Relaxed surfaces of BaTiO3 (P4mm)

Miller indices refer to the conventional cell with roughly a = 4.0 Å, c = 4.1 Å. A slab's termination, or an adsorbate's site, needn't be the most stable one. Unless it was free, the lattice is the bulk crystal's, which may come from another functional.

A (210) slab (12 Ba, 36 O and 12 Ti atoms), relaxed in r2SCAN:
60
Lattice="8.2259 0 0 0 8.8821 0 0 0 26.4586" pbc="T T F"
O 6.919 2.227 7.508
Ba 8.132 8.874 7.84
O 1.312 3.323 7.895
O 4.123 2.767 8.584
O 1.977 7.032 8.789
O 6.371 7.019 8.821
Ti 5.913 2.354 8.886
Ti 2.331 2.525 8.988
O 1.796 0.811 9.511
Ba 0.144 5.174 9.467
Ba 4.227 5.454 9.482
O 6.241 0.779 9.751
O 6.325 3.586 10.214
Ti 2.177 7.884 10.314
Ti 6.354 7.803 10.428
O 2.069 3.462 10.548
O 4.013 7.957 10.53
O 8.196 7.927 10.6
O 2.069 6.153 11.365
O 6.099 6.174 11.408
Ba 0.049 1.711 11.533
Ba 4.201 1.656 11.578
O 4.081 4.392 12.222
O 8.172 4.423 12.248
Ti 2.232 4.526 12.321
O 2.081 0.065 12.445
Ti 6.314 4.462 12.366
O 6.202 8.879 12.474
O 6.17 2.67 13.125
Ba 0.093 7.096 13.231
Ba 4.206 7.116 13.227
O 2.057 2.659 13.334
O 2.089 5.332 13.984
O 6.194 5.264 14.013
Ti 6.345 0.803 14.138
Ti 2.201 0.867 14.092
O 4.059 0.906 14.21
O 8.194 0.937 14.236
Ba 4.162 3.619 14.926
Ba 0.088 3.673 14.88
O 1.986 8.037 15.05
O 6.182 8.058 15.094
O 6.181 1.867 15.911
O 4.083 6.285 15.859
O 8.126 6.255 15.929
Ti 2.241 6.408 16.03
Ti 6.29 6.327 16.145
O 2.212 1.743 16.245
O 2.128 4.55 16.707
O 5.909 4.518 16.948
Ba 4.257 0.155 16.991
Ba 0.114 8.758 16.977
Ti 6.444 2.804 17.471
Ti 1.8 2.976 17.573
O 2.258 7.192 17.638
O 6.09 7.18 17.669
O 0.01 2.562 17.874
O 5.425 2.006 18.564
Ba 4.019 5.337 18.618
O 2.806 3.102 18.951

A (210) slab (6 Ba, 18 O and 6 Ti atoms), relaxed in r2SCAN with the first 15 atoms held:
30
Lattice="4.113 0 0 0 8.8821 0 0 0 27.3468" pbc="T T F"
O 1.98 0 11.453
Ti 2.146 4.441 11.453
O 3.967 4.441 11.453
O 1.98 2.665 12.341
Ba 0.015 7.106 12.341
Ti 2.146 0.888 13.229
O 3.967 0.888 13.229
O 1.98 5.329 13.229
Ba 0.015 3.553 14.117
O 1.98 7.994 14.117
O 1.98 1.776 15.006
Ti 2.146 6.217 15.006
O 3.967 6.217 15.006
Ba 0.015 0 15.894
O 1.98 4.441 15.894
O 1.988 6.96 8.108
Ba 0.027 5.344 8.739
O 1.957 3.643 9.741
Ti 2.126 7.758 9.672
O 3.998 8.071 9.678
Ba 0.017 1.812 10.607
O 2 6.228 10.633
Ti 2.141 2.542 16.667
O 1.976 7.173 16.696
O 3.956 2.793 16.82
O 1.938 1.05 17.656
Ba 0.008 5.399 17.894
Ti 2.148 7.938 18.418
O 3.957 8.066 18.415
O 1.987 6.384 19.223

A (211) slab (7 Ba, 21 O and 7 Ti atoms), relaxed in r2SCAN with the first 13 atoms held:
35
Lattice="5.7179 0 0 -0.199 6.9594 0 0 0 27.1881" pbc="T T F"
Ti 0.164 1.004 12.043
Ba 0.011 4.526 12.013
O 2.804 4.578 11.977
O 1.275 6.924 12.765
O 4.184 6.884 12.792
O 0.045 2.232 13.608
Ba 2.969 2.18 13.644
Ti 2.923 5.617 13.673
O 1.425 4.538 14.423
O 4.233 4.578 14.396
O 2.804 6.845 15.239
Ti 0.164 3.271 15.304
Ba 0.011 6.793 15.275
O -0.043 6.584 7.624
Ba 0.075 2.035 8.589
O 2.812 2.068 8.875
Ti -0.049 5.547 8.996
O 1.389 4.49 9.445
O 4.218 4.476 9.41
Ti 2.913 3.21 10.208
O -0.115 6.842 10.354
Ba 2.796 6.788 10.368
O 1.38 2.192 11.187
O 4.272 2.228 11.154
O 4.425 2.234 16.129
O 1.467 2.267 16.121
Ba 2.928 4.559 16.837
O 0.034 4.53 16.949
Ti 3.097 1.12 17.08
O 1.463 6.877 17.835
O 4.282 6.905 17.855
Ti 0.035 5.815 18.288
O 2.975 2.31 18.375
Ba 0.176 2.386 18.706
O 0.102 4.802 19.673

A (110) slab (12 Ba, 36 O and 12 Ti atoms), relaxed in r2SCAN:
60
Lattice="5.6176 0 0 0 8.2259 0 0 0 32.6527" pbc="T T F"
O 4.248 2.124 8.144
O 1.369 6.237 8.144
Ba 0.025 0.021 9.124
Ba 5.593 4.134 9.124
O 2.807 0.115 9.35
Ti 3.046 2.003 9.405
O 2.81 4.228 9.35
Ti 2.571 6.116 9.405
O 1.23 2.148 10.528
O 4.388 6.261 10.528
O 4.124 2.119 10.854
O 1.494 6.232 10.854
O 0.022 0.139 12.058
Ti 0.099 1.961 12.059
Ba 2.783 4.105 12.131
O 5.595 4.251 12.058
Ti 5.519 6.074 12.059
Ba 2.834 8.218 12.131
O 1.404 2.13 13.426
O 4.213 6.243 13.426
O 4.207 2.117 13.577
O 1.411 6.23 13.577
O 2.81 0.135 14.932
Ti 2.899 1.969 14.931
Ba 5.603 4.098 14.903
O 2.808 4.248 14.932
Ti 2.718 6.082 14.931
Ba 0.015 8.211 14.903
O 1.333 2.129 16.296
O 4.284 6.242 16.296
O 4.142 2.129 16.357
O 1.475 6.242 16.357
O 0.001 0.135 17.72
Ti 0.09 1.969 17.722
Ba 2.794 4.098 17.75
O 5.617 4.248 17.72
Ti 5.527 6.082 17.722
Ba 2.823 8.211 17.75
O 1.398 2.117 19.076
O 4.219 6.23 19.076
O 4.213 2.13 19.227
O 1.404 6.243 19.227
Ba 5.592 4.105 20.521
Ba 0.025 8.218 20.521
O 2.831 0.139 20.595
Ti 2.907 1.961 20.593
O 2.786 4.251 20.595
Ti 2.71 6.074 20.593
O 1.315 2.119 21.799
O 4.303 6.232 21.799
O 4.039 2.148 22.125
O 1.579 6.261 22.125
Ti 0.237 2.003 23.248
Ti 5.38 6.116 23.248
O 5.616 0.115 23.302
O 0.002 4.228 23.302
Ba 2.834 0.021 23.528
Ba 2.784 4.134 23.528
O 1.439 2.124 24.509
O 4.178 6.237 24.509
